Relaxed surfaces of ZrRhIn (P-62m)

Miller indices refer to the conventional cell with roughly a = 7.4 Å, c = 3.5 Å. A slab's termination, or an adsorbate's site, needn't be the most stable one. Unless it was free, the lattice is the bulk crystal's, which may come from another functional.

A (11-21) slab (30 In, 30 Rh and 30 Zr atoms), relaxed in r2SCAN with the first 32 atoms held:
90
Lattice="8.3257 0 0 4.2191 16.1079 0 0 0 27.6266" pbc="T T F"
Rh 4.847 4.507 12.551
Rh 6.957 12.561 12.551
In 3.209 6.629 12.673
In 5.319 14.683 12.673
Zr 7.59 0.953 13.081
In 4.578 1.898 13.121
In 7.439 4.106 13.121
Zr 9.7 9.007 13.081
In 6.687 9.952 13.121
In 9.549 12.16 13.121
Zr 2.099 3.806 13.548
Zr 6.221 6.988 13.548
Zr 4.209 11.86 13.548
Zr 8.331 15.042 13.548
Rh 2.053 0.935 13.813
Rh 9.01 6.305 13.813
Rh 4.163 8.989 13.813
Rh 11.12 14.359 13.813
Rh 6.216 2.733 15.076
Rh 8.326 10.787 15.076
In 4.578 4.856 15.198
In 6.687 12.91 15.198
In 5.947 0.124 15.646
In 8.808 2.333 15.646
Zr 2.743 7.233 15.606
In 8.056 8.178 15.646
In 10.918 10.387 15.646
Zr 4.853 15.287 15.606
Zr 3.468 2.033 16.074
Zr 7.59 5.214 16.074
Zr 5.577 10.087 16.074
Zr 9.7 13.268 16.074
In 6.559 2.314 7.367
In 8.803 10.138 7.627
Rh 8.222 0.288 7.71
In 3.812 13.694 7.748
In 4.389 7.84 7.915
In 6.783 15.829 7.864
In 1.761 5.625 7.974
Zr 4.812 4.67 8.21
Zr 6.819 12.583 8.166
Zr 1.096 2.549 8.609
Zr 9.802 15.711 8.616
Zr 7.369 7.481 8.66
Zr 3.413 10.859 8.666
Rh 9.649 12.58 8.749
Rh 4.154 1.882 8.787
Rh 7.561 4.569 8.807
Rh 6.229 9.962 8.794
In 10.164 8.398 9.903
Rh 5.561 14.268 9.886
Rh 3.513 6.278 10.052
In 8.08 0.305 10.282
Zr 6.18 2.741 10.513
In 3.167 3.68 10.598
Zr 8.33 10.843 10.562
In 8.145 13.981 10.575
In 6.077 5.882 10.695
In 5.316 11.735 10.685
Zr 2.731 0.707 10.979
Zr 9.076 5.644 10.999
Zr 4.808 8.772 10.992
Zr 11.131 13.613 10.958
Rh 8.998 2.727 11.237
Rh 7.637 8.098 11.23
Rh 5.509 0.028 11.252
Rh 11.111 10.753 11.267
Rh 2.085 4.523 16.387
Rh 5.532 7.178 16.386
Rh 4.158 12.578 16.351
Rh 7.646 15.275 16.358
Rh 7.654 0.868 17.559
Rh 9.766 8.924 17.554
Zr 4.255 5.256 17.985
In 8.205 10.965 18.047
In 6.067 2.902 18.088
Zr 6.369 13.319 18.075
Zr 9.168 3.385 18.386
Zr 6.952 8.081 18.389
Zr 3.013 11.435 18.39
Zr 9.042 16.102 18.386
Rh 3.397 2.566 18.531
Rh 7.12 5.39 18.543
In 9.676 6.43 18.504
In 3.874 8.366 18.498
In 1.756 0.357 18.609
Rh 5.557 10.535 18.568
Rh 9.24 13.428 18.55
In 11.76 14.495 18.598
Rh 5.651 14.246 20.062

A (10-11) slab (12 In, 12 Rh and 12 Zr atoms), relaxed in r2SCAN with the first 14 atoms held:
36
Lattice="7.6105 0 0 3.8053 7.4052 0 0 0 26.7033" pbc="T T F"
In 10.372 6.566 11.329
Rh 7.611 6.219 11.506
Zr 4.604 1.539 12.007
Rh 7.611 1.539 12.007
Rh 3.805 4.264 12.508
In 6.567 3.917 12.685
Zr 5.309 6.627 13.194
In 2.087 2.308 13.509
Zr 9.114 5.395 13.825
In 6.567 0.7 14.333
Rh 3.805 0.353 14.511
Zr 4.604 3.078 15.012
Rh 7.611 3.078 15.012
Rh 3.805 5.803 15.512
In 5.932 6.544 7.606
Zr 1.565 2.254 8.06
In 2.892 5.037 8.194
Rh 7.801 4.692 8.67
Rh 7.597 0.023 8.987
Zr 8.492 7.247 9.099
In 6.398 2.399 9.283
Rh 3.676 2.685 9.596
Zr 5.255 4.988 10.225
In 2.069 0.687 10.553
Zr 9.055 3.826 10.831
In 6.595 5.467 15.637
Zr 1.488 0.816 16.163
In 2.053 3.969 16.506
Zr 9.069 7.019 16.849
Rh 3.628 1.966 17.467
In 6.367 2.315 17.611
Zr 4.662 4.846 17.841
Rh 7.565 4.691 17.997
Rh 0.221 0.105 18.262
Zr 1.467 2.374 18.924
In 6.696 7.009 18.873

A (30-32) slab (24 In, 24 Rh and 24 Zr atoms), relaxed in r2SCAN with the first 32 atoms held:
72
Lattice="7.6105 0 0 0 16.6232 0 0 0 24.8652" pbc="T T F"
In 2.087 1.028 10.425
Rh 0 6.569 10.425
Zr 0.799 9.34 10.425
Rh 3.805 9.34 10.425
Rh 0 12.11 10.425
In 2.762 11.801 10.662
Zr 1.503 14.558 10.673
Zr 5.309 13.461 11.515
In 6.567 16.218 11.526
Rh 0 2.057 11.763
Zr 4.604 2.057 11.763
Rh 3.805 4.827 11.763
In 5.892 10.368 11.763
Rh 3.805 15.909 11.763
In 6.567 4.518 12.001
Zr 5.309 7.275 12.011
Zr 1.503 6.178 12.854
In 2.762 8.935 12.864
In 2.087 3.085 13.102
Rh 0 8.626 13.102
Zr 0.799 11.397 13.102
Rh 3.805 11.397 13.102
Rh 0 14.167 13.102
In 2.762 13.858 13.339
Zr 1.503 16.615 13.35
In 6.567 1.652 14.203
Zr 5.309 15.518 14.192
Rh 3.805 1.343 14.44
Rh 0 4.113 14.44
Zr 4.604 4.113 14.44
Rh 3.805 6.884 14.44
In 5.892 12.425 14.44
In 2.825 4.62 7.219
Zr 1.534 1.935 7.737
In 1.95 15.452 7.688
Rh 3.594 7.031 7.815
In 2.923 9.671 7.805
Rh 0.17 4.489 8.036
Zr 0.918 7.036 7.987
Rh 0.151 9.926 8.035
Zr 1.435 12.284 8.211
In 6.619 14.198 8.541
In 5.793 8.252 8.896
Zr 5.454 11.381 8.894
In 6.347 2.38 9.026
Rh 7.579 0.038 9.105
Rh 3.812 13.822 9.104
Rh 3.647 2.791 9.153
Zr 4.563 16.408 9.193
Zr 5.178 5.152 9.323
Zr 1.448 4.093 10.195
In 2.782 6.897 10.302
In 6.587 6.556 14.563
Zr 5.253 9.361 14.671
Zr 1.373 8.302 15.542
Rh 7.453 10.663 15.712
Zr 0.758 13.669 15.672
In 2.542 11.073 15.84
Rh 3.774 13.415 15.76
Rh 0.007 16.255 15.761
Zr 1.649 2.072 15.972
In 1.988 5.201 15.97
In 2.814 15.879 16.324
Zr 5.241 1.17 16.654
Rh 3.956 3.528 16.83
Rh 3.975 8.964 16.829
Zr 4.723 6.417 16.878
In 6.728 3.783 17.061
Rh 7.399 6.423 17.05
Zr 5.339 11.519 17.128
In 5.755 14.624 17.178
In 6.63 8.833 17.646

A (20-21) slab (15 In, 15 Rh and 15 Zr atoms), relaxed in r2SCAN with the first 15 atoms held:
45
Lattice="7.6105 0 0 3.8053 9.4354 0 0 0 26.1067" pbc="T T F"
In 2.087 1.208 11.532
Zr 5.309 7.617 12.216
Rh 3.805 5.158 12.318
In 6.567 4.886 12.597
Zr 4.604 2.416 12.711
Rh 7.611 2.416 12.711
In 10.372 9.381 12.825
Rh 7.611 9.109 13.104
Zr 9.114 6.65 13.206
In 2.087 3.624 13.89
Zr 1.503 0.597 14.574
Rh 3.805 7.574 14.676
In 6.567 7.302 14.955
Zr 4.604 4.831 15.069
Rh 7.611 4.831 15.069
In 2.747 4.218 7.608
In 10.508 9.201 7.707
Zr 5.329 2.49 7.765
Rh 3.974 0.217 7.893
Rh 3.667 6.625 8.081
Zr 8.473 6.66 8.208
Zr 1.559 1.67 8.549
Rh 7.665 4.106 8.526
In 5.826 8.052 8.912
Zr 5.136 5.088 9.813
Rh 3.806 2.658 9.893
In 6.575 2.377 10.331
Rh 3.892 9.376 10.298
Zr 8.394 9.352 10.337
In 10.385 6.973 10.532
Rh 7.619 6.626 10.654
Zr 9.11 4.205 10.764
In 6.602 2.366 15.108
Rh 3.793 2.138 15.518
Zr 8.966 9.167 15.538
In 9.589 6.167 16.376
Zr 1.528 3.142 16.859
Rh 7.656 0.73 17.046
Zr 4.56 7.574 17.203
Rh 7.526 7.586 17.412
Rh 3.919 4.64 17.533
Zr 5.289 2.397 17.654
In 6.647 5.096 17.698
In 2.746 0.566 17.761
In 9.554 8.854 18.56
